Relaxed point defects in HfTmN2 (I41/amd)

Each is one defect in a periodic cell, named by the atoms that it adds and removes. Nearby atoms may have rearranged, and its site needn't be the most stable one. Unless it was free, the lattice is the bulk crystal's, which may come from another functional.

One N vacancy (Hf16N31Tm16), relaxed in r2SCAN:
63
Lattice="-9.2714 0 0 4.6357 4.6357 9.2627 0 18.5428 18.5254" pbc="T T T"
N -6.943 2.326 2.378
N -2.328 2.326 2.378
N -4.636 2.317 4.567
N 0 2.317 4.578
Tm -4.636 4.636 4.647
N -6.952 4.636 4.687
N -2.32 4.636 4.687
Tm 0 4.636 4.656
N -4.636 4.636 6.992
Hf -2.325 4.636 6.962
N 0 4.636 7.002
Hf 2.325 4.636 6.962
Tm -4.636 6.957 6.958
Tm 0 6.951 6.953
Hf -4.636 4.636 9.237
N -2.306 4.636 9.201
N 2.306 4.636 9.201
Hf 0 4.636 9.252
Tm -2.329 6.948 9.278
Tm 2.329 6.948 9.278
N -4.636 6.967 9.295
N 0 6.956 9.319
N -4.636 9.271 11.53
N 0 9.271 11.532
Hf 0 6.96 11.579
Hf -4.636 7.075 11.569
Tm -2.3 9.271 11.577
Tm 2.3 9.271 11.577
Hf -4.636 11.468 11.569
N -6.964 11.581 11.64
N -2.307 11.581 11.64
Hf 0 11.583 11.579
N -4.636 11.59 13.841
N 0 11.59 13.83
Hf -6.932 11.599 13.881
Hf -2.339 11.599 13.881
N -6.953 13.907 13.944
N -2.319 13.907 13.944
Tm 0 13.907 13.904
Tm -4.636 13.907 13.955
N -2.318 11.589 16.156
N 2.318 11.589 16.156
Hf -2.319 13.907 16.211
N 0 13.907 16.248
Hf 2.319 13.907 16.211
Tm -4.636 16.227 16.216
Tm 0 16.222 16.221
N -4.636 13.907 16.258
Hf -4.636 13.907 18.508
N -2.324 13.907 18.466
Hf 0 13.907 18.515
N 2.324 13.907 18.466
Tm -2.307 16.23 18.541
Tm 2.307 16.23 18.541
N -4.636 16.223 18.581
N 0 16.211 18.558
Tm -6.937 18.543 20.833
N -4.636 18.543 20.79
Tm -2.334 18.543 20.833
Hf -2.296 20.851 23.143
Hf 2.296 20.851 23.143
N -2.318 20.861 25.419
N 2.318 20.861 25.419
